Relaxed structures from a DFT study of one Ar atom on free-standing graphene with a divacancy whose 4 rim atoms are replaced by N

They can include metastable forms, forms that only their symmetry keeps from distorting, and reference structures, such as a clean host or a free molecule. Many lattices were held, and may come from another functional. Learned potentials proposed many of the starting structures, and made any amorphous part.

A sheet (66 C and 4 N atoms), relaxed in r2SCAN+rVV10:
70
Lattice="14.7365 0 0 -7.3683 12.7622 0 0 0 14" pbc="T T F"
N 1.867 0.424 6.846
N -0.566 1.829 6.845
C 1.867 1.747 6.873
C 0.579 2.49 6.873
C 3.08 2.496 6.938
C 12.99 2.475 6.933
C 0.622 3.915 6.938
C -4.352 12.487 6.933
C 9.225 0.342 7.017
C 4.287 0.378 6.958
C 6.755 0.355 6.994
C 11.749 1.725 7
C 4.306 1.789 6.954
C 6.774 1.772 6.991
C 9.249 1.754 7.011
C 10.51 2.44 7
C 5.545 2.488 6.976
C 8.014 2.468 7.001
C -1.816 3.902 6.958
C 3.079 3.911 6.963
C 5.54 3.898 6.986
C 8.004 3.887 7
C 10.474 3.875 6.99
C -0.603 4.623 6.954
C 1.848 4.622 6.963
C 4.305 4.61 6.984
C 6.773 4.598 7
C 9.238 4.588 7
C 11.684 4.602 6.984
C -3.07 6.028 6.994
C -0.618 6.046 6.977
C 1.839 6.033 6.984
C 4.299 6.026 7.001
C 6.763 6.016 7.014
C 9.22 6.01 7.01
C 0.605 6.747 6.987
C 3.07 6.736 7.001
C 5.529 6.729 7.017
C 7.986 6.716 7.024
C 10.438 6.734 7.007
C -1.852 6.753 6.992
C 5.521 8.141 7.038
C 7.972 8.139 7.047
C -4.316 8.16 7.017
C -1.87 8.174 7.002
C 0.595 8.165 7.001
C 3.063 8.153 7.018
C -3.106 8.887 7.011
C -0.636 8.875 7.001
C 1.828 8.865 7.015
C 4.29 8.851 7.039
C 9.185 8.861 7.042
C -3.141 10.322 7.001
C -0.646 10.294 7
C 1.823 10.274 7.025
C -4.38 11.037 7
C -1.881 11.009 6.99
C 0.594 10.99 7.01
C 3.063 10.973 7.047
C -1.856 12.42 6.984
C 0.613 12.407 7.007
C 3.081 12.384 7.043
C 11.72 0.275 7.068
C 6.746 8.847 7.063
C -5.622 10.288 7.068
C 4.289 10.266 7.063
C 6.789 10.272 7.128
C 5.501 11.016 7.128
N 7.935 10.934 7.155
N 5.502 12.338 7.155

A sheet (1 Ar, 66 C and 4 N atoms), relaxed in r2SCAN+rVV10:
71
Lattice="14.7365 0 0 -7.3683 12.7622 0 0 0 14" pbc="T T F"
N 1.866 0.42 5.506
C 1.866 1.743 5.534
N -0.568 1.826 5.505
C 0.578 2.487 5.533
C 4.285 0.374 5.626
C 4.304 1.785 5.622
C 3.078 2.493 5.604
C 5.544 2.484 5.647
C 12.988 2.471 5.598
C -1.818 3.898 5.626
C 0.62 3.912 5.604
C 3.077 3.907 5.631
C -0.605 4.619 5.622
C 1.846 4.618 5.631
C -0.62 6.042 5.647
C -4.354 12.483 5.599
C 9.223 0.338 5.688
C 11.718 0.271 5.736
C 6.754 0.351 5.665
C 9.248 1.75 5.682
C 11.747 1.721 5.668
C 6.772 1.768 5.662
C 10.508 2.436 5.67
C 8.012 2.464 5.673
C 5.538 3.894 5.658
C 8.002 3.883 5.673
C 10.473 3.871 5.661
C 4.303 4.606 5.655
C 6.772 4.594 5.673
C 9.236 4.584 5.672
C 11.683 4.598 5.654
C -3.072 6.024 5.665
C 1.838 6.029 5.655
C 4.297 6.022 5.674
C 6.761 6.012 5.688
C 9.219 6.006 5.683
C -1.854 6.749 5.663
C 0.604 6.743 5.658
C 3.068 6.732 5.674
C 5.527 6.725 5.691
C 7.985 6.712 5.698
C 10.437 6.73 5.679
C 3.061 8.149 5.691
C 5.519 8.136 5.713
C 7.97 8.135 5.72
C -4.318 8.156 5.689
C -1.872 8.171 5.673
C 0.593 8.161 5.673
C 4.288 8.847 5.713
C 6.744 8.843 5.736
C -3.108 8.883 5.682
C -0.637 8.871 5.673
C 1.826 8.861 5.688
C 9.183 8.857 5.714
C -5.623 10.284 5.737
C -3.143 10.318 5.671
C -0.648 10.291 5.672
C 1.821 10.271 5.697
C 4.287 10.262 5.736
C -4.382 11.033 5.669
C -1.883 11.005 5.661
C 0.593 10.986 5.682
C 3.061 10.969 5.719
C -1.858 12.416 5.654
C 0.611 12.403 5.679
C 3.079 12.38 5.713
C 6.787 10.268 5.798
N 7.933 10.93 5.822
C 5.499 11.011 5.798
N 5.5 12.334 5.822
Ar 0.194 0.372 8.495

A sheet (1 Ar, 66 C and 4 N atoms), relaxed in r2SCAN+rVV10:
71
Lattice="14.7365 0 0 -7.3683 12.7622 0 0 0 14" pbc="T T F"
N 1.868 0.424 5.5
C 1.867 1.747 5.533
N -0.567 1.83 5.503
C 0.579 2.491 5.534
C 4.287 0.379 5.639
C 4.305 1.79 5.634
C 3.079 2.497 5.613
C 12.99 2.475 5.609
C -1.816 3.902 5.64
C 0.622 3.915 5.614
C 3.079 3.911 5.645
C -0.603 4.624 5.635
C 1.848 4.622 5.645
C -4.352 12.487 5.606
C 9.225 0.343 5.713
C 6.755 0.356 5.685
C 11.749 1.726 5.69
C 6.774 1.773 5.682
C 9.249 1.755 5.706
C 10.51 2.442 5.692
C 5.545 2.489 5.664
C 8.014 2.469 5.695
C 5.54 3.898 5.677
C 8.004 3.888 5.695
C 10.474 3.876 5.681
C 4.305 4.61 5.673
C 6.773 4.599 5.695
C 9.238 4.589 5.694
C 11.685 4.603 5.673
C -3.07 6.029 5.685
C -0.618 6.047 5.664
C 1.84 6.034 5.673
C 4.299 6.027 5.695
C 6.763 6.017 5.713
C 9.221 6.011 5.706
C 0.606 6.747 5.677
C 3.07 6.737 5.695
C 5.529 6.73 5.716
C 7.987 6.717 5.724
C 10.439 6.735 5.702
C -1.852 6.753 5.682
C 5.521 8.142 5.741
C 7.972 8.14 5.749
C -4.316 8.161 5.713
C -1.869 8.175 5.694
C 0.596 8.165 5.695
C 3.064 8.154 5.716
C -3.105 8.888 5.705
C -0.635 8.876 5.694
C 1.829 8.866 5.712
C 4.29 8.853 5.741
C 9.185 8.862 5.742
C -3.141 10.323 5.691
C -0.645 10.295 5.693
C 1.824 10.275 5.724
C -4.38 11.038 5.687
C -1.881 11.009 5.68
C 0.595 10.991 5.706
C 3.063 10.974 5.75
C -1.856 12.421 5.671
C 0.613 12.408 5.702
C 3.081 12.386 5.743
C 11.721 0.277 5.768
C 6.747 8.849 5.768
C -5.621 10.289 5.766
C 4.289 10.268 5.768
C 6.79 10.274 5.837
C 5.502 11.018 5.837
N 7.936 10.935 5.862
N 5.502 12.341 5.864
Ar 0.258 0.407 8.5
